Relaxed surfaces of Cs5CuGe2S8 (Immm)

Miller indices refer to the conventional cell with roughly a = 10.2 Å, b = 7.7 Å, c = 14.8 Å. A slab's termination, or an adsorbate's site, needn't be the most stable one. Unless it was free, the lattice is the bulk crystal's, which may come from another functional.

A (110) slab (20 Cs, 4 Cu, 8 Ge and 32 S atoms), relaxed in r2SCAN with the first 26 atoms held:
64
Lattice="9.864 0 0 2.813 19.5265 0 0 0 28.4577" pbc="T T F"
S 6.814 1.141 12.113
S 9.169 3.182 12.113
S 8.22 10.905 12.113
S 10.576 12.945 12.113
S 3.157 1.063 12.697
S 9.768 6.79 12.697
S 4.564 10.827 12.697
S 11.174 16.553 12.697
Cs 2.808 4.546 12.984
Cs 6.37 7.633 12.984
Cs 4.214 14.309 12.984
Cs 7.777 17.396 12.984
Cs 1.541 9.608 14.229
Cs 2.948 19.371 14.229
Cs 5.17 1.819 15.474
Cs 8.733 4.906 15.474
Cs 6.576 11.583 15.474
Cs 10.139 14.669 15.474
S 1.772 2.662 15.761
S 8.383 8.389 15.761
S 3.179 12.425 15.761
S 9.789 18.152 15.761
S 2.371 6.27 16.345
S 4.727 8.311 16.345
S 3.777 16.033 16.345
S 6.133 18.074 16.345
Cs 4.468 6.247 8.868
Cs 3.083 11.844 9.542
Cs 10.457 18.107 9.483
Cs 1.49 1.73 9.632
S 7.243 19.211 9.61
S 1.257 5.263 9.683
Cs 9.208 8.573 9.662
S 5.86 9.239 9.712
S 2.551 15.109 9.652
S 7.467 5.196 10.341
S 6.487 12.865 10.324
S 8.779 14.967 10.439
S 5.052 3.233 10.472
Ge 4.722 1.1 11.189
Ge 9.556 5.233 11.198
Ge 6.137 10.831 11.198
Cu 8.518 12.923 11.238
Ge 10.909 15.008 11.189
Cu 7.125 3.185 11.251
Cu 4.416 6.267 17.207
Cu 5.835 16.056 17.22
Ge 1.985 4.219 17.26
Ge 6.818 8.352 17.269
Ge 3.444 13.97 17.269
Ge 8.216 18.147 17.259
S 6.489 6.219 17.986
S 5.574 14.011 18.018
S 4.073 4.256 18.117
S 7.866 16.113 18.134
S 5.68 0.213 18.746
Cs 2.332 0.878 18.796
S 10.284 4.189 18.774
Cs 10.05 7.722 18.826
S 7.11 9.768 18.848
S 11.802 13.869 18.806
Cs 11.27 17.134 18.915
Cs 3.896 10.871 18.975
Cs 7.073 3.205 19.59
